Relaxed structures: P213 CoSi(100) on P42/mnm MnO2(100)

2 cells of CoSi(100) on 3 of MnO2(100), with [010] along [010]; the film is strained by +0.1% and −1.9% in the plane and +0.9% along its normal. The learned potential PET-MAD placed the film on the substrate, for up to three pairs of terminations. DFT then relaxed up to 6 Å on each side of the interface, with the rest of the substrate held and the rest of the film rigid, and the same atoms of each slab alone.

The interface (24 Co, 30 Mn, 60 O and 24 Si atoms), relaxed in r2SCAN+rVV10:
138
Lattice="0 4.3807 0 -8.5874 0 0 0 0 50.4" pbc="T T F"
O -5.727 2.79 7.572
O -2.865 2.79 7.572
O -0.003 2.79 7.572
Mn -7.158 2.264 8.546
Mn -4.296 2.264 8.546
Mn -1.433 2.264 8.546
O -8.586 1.186 9.316
O -5.723 1.186 9.316
O -2.861 1.186 9.316
O -7.157 3.455 9.94
O -4.294 3.455 9.94
O -1.432 3.455 9.94
Mn -5.725 4.377 10.753
Mn -2.862 4.377 10.753
Mn 0 4.377 10.753
O -7.156 0.852 11.599
O -4.293 0.852 11.599
O -1.431 0.852 11.599
O -5.725 3.041 12.111
O -2.863 3.041 12.111
O 0 3.041 12.111
Mn -7.156 2.19 12.966
Mn -4.294 2.19 12.966
Mn -1.431 2.19 12.966
O -5.725 1.333 13.822
O -2.862 1.333 13.822
O 0 1.333 13.822
O -7.156 3.524 14.299
O -4.294 3.524 14.299
O -1.431 3.524 14.299
Mn -5.725 0 15.156
Mn -2.862 0 15.156
Mn 0 0 15.156
O -7.156 0.857 16.013
O -4.294 0.857 16.013
O -1.431 0.857 16.013
O -5.725 3.047 16.49
O -2.862 3.047 16.49
O 0 3.047 16.49
Mn -7.156 2.19 17.346
Mn -4.294 2.19 17.346
Mn -1.431 2.19 17.346
O -5.725 1.333 18.203
O -2.862 1.333 18.203
O 0 1.333 18.203
O -7.156 3.524 18.68
O -4.294 3.524 18.68
O -1.431 3.524 18.68
Mn -5.725 0 19.537
Mn -2.862 0 19.537
Mn 0 0 19.537
O -7.156 0.857 20.394
O -4.294 0.857 20.394
O -1.431 0.857 20.394
O -5.725 3.047 20.87
O -2.862 3.047 20.87
O 0 3.047 20.87
Mn -7.156 2.19 21.727
Mn -4.294 2.19 21.727
Mn -1.431 2.19 21.727
O -5.725 1.333 22.584
O -2.862 1.333 22.584
O 0 1.333 22.584
O -7.156 3.524 23.061
O -4.294 3.524 23.061
O -1.431 3.524 23.061
Mn -5.725 0 23.918
Mn -2.862 0 23.918
Mn 0 0 23.918
O -7.158 0.891 24.724
O -4.291 0.89 24.727
O -1.433 0.913 24.731
O -8.583 3.126 25.337
O -5.724 3.087 25.297
O -2.876 3.132 25.35
Mn -4.305 2.149 26.089
Mn -7.158 2.159 26.089
Mn -1.43 2.178 26.112
O -5.738 1.21 26.865
O -2.834 1.281 26.904
O -0.027 1.259 26.882
O -4.402 3.111 27.736
O -7.058 3.186 27.698
O -1.424 3.366 27.679
Mn -8.485 4.304 28.206
Mn -3.01 4.291 28.162
Mn -5.75 2.112 28.568
O -4.292 0.932 29.283
O -7.281 1.084 29.252
O -0.93 0.425 30.029
Si -8.194 1.341 30.63
Si -4.316 1.01 30.942
Co -0.809 3.237 31.084
Co -5.166 3.179 31.162
Si -3.001 3.278 31.737
Si -7.26 3.382 31.802
Co -2.106 1.043 31.871
Co -6.367 1.059 32.032
Co -8.5 1.965 33.175
Co -4.186 1.954 33.227
Si -0.771 4.131 33.205
Si -5.058 4.1 33.253
Si -2.085 1.929 34.02
Si -6.407 1.946 34.085
Co -7.286 4.182 34.137
Co -2.968 4.179 34.111
Co -5.091 3.256 35.402
Co -0.806 3.251 35.373
Si -8.545 1.126 35.454
Si -4.238 1.12 35.459
Co -6.343 1.066 36.323
Co -2.05 1.066 36.323
Si -7.202 3.309 36.278
Si -2.908 3.309 36.278
Co -8.496 1.986 37.61
Co -4.203 1.986 37.61
Si -5.059 4.13 37.659
Si -0.765 4.13 37.659
Si -6.397 1.934 38.476
Si -2.103 1.934 38.476
Co -7.251 4.173 38.517
Co -2.957 4.173 38.517
Co -5.112 3.26 39.778
Co -0.818 3.26 39.778
Si -8.54 1.113 39.853
Si -4.246 1.113 39.853
Co -6.346 1.078 40.666
Co -2.052 1.078 40.666
Si -7.204 3.315 40.685
Si -2.911 3.315 40.685
Co -8.535 1.983 41.946
Co -4.241 1.983 41.946
Si -5.075 4.137 42.167
Si -0.782 4.137 42.167
Si -6.424 2.006 42.846
Si -2.131 2.006 42.846
Co -7.219 4.192 42.779
Co -2.926 4.192 42.779

The strained slab of P213 CoSi(100) alone (24 Co and 24 Si atoms), relaxed in r2SCAN+rVV10:
48
Lattice="0 4.3807 0 -8.5874 0 0 0 0 25.6" pbc="T T F"
Si -4.453 1.036 6.919
Si -0.159 1.036 6.919
Co -5.251 3.229 6.957
Co -0.957 3.229 6.957
Si -7.392 3.296 7.583
Si -3.098 3.296 7.583
Co -6.57 1.068 7.776
Co -2.276 1.068 7.776
Co -4.382 1.973 9.057
Co -0.088 1.973 9.057
Si -5.241 4.122 9.07
Si -0.947 4.122 9.07
Si -6.574 1.95 9.9
Si -2.28 1.95 9.9
Co -7.437 4.185 9.949
Co -3.144 4.185 9.949
Co -5.282 3.275 11.242
Co -0.988 3.275 11.242
Si -4.428 1.131 11.288
Si -0.135 1.131 11.288
Si -7.388 3.321 12.11
Si -3.095 3.321 12.11
Co -6.53 1.078 12.156
Co -2.236 1.078 12.156
Co -4.389 1.998 13.443
Co -0.096 1.998 13.443
Si -5.246 4.142 13.491
Si -0.952 4.142 13.491
Si -6.584 1.946 14.308
Si -2.29 1.946 14.308
Co -7.438 4.185 14.349
Co -3.144 4.185 14.349
Co -5.298 3.271 15.61
Co -1.005 3.271 15.61
Si -4.433 1.124 15.685
Si -0.139 1.124 15.685
Co -6.533 1.09 16.498
Co -2.239 1.09 16.498
Si -7.391 3.327 16.517
Si -3.097 3.327 16.517
Co -4.428 1.995 17.779
Co -0.134 1.995 17.779
Si -5.262 4.149 17.999
Si -0.968 4.149 17.999
Co -7.406 4.204 18.611
Co -3.112 4.204 18.611
Si -6.611 2.017 18.678
Si -2.317 2.017 18.678
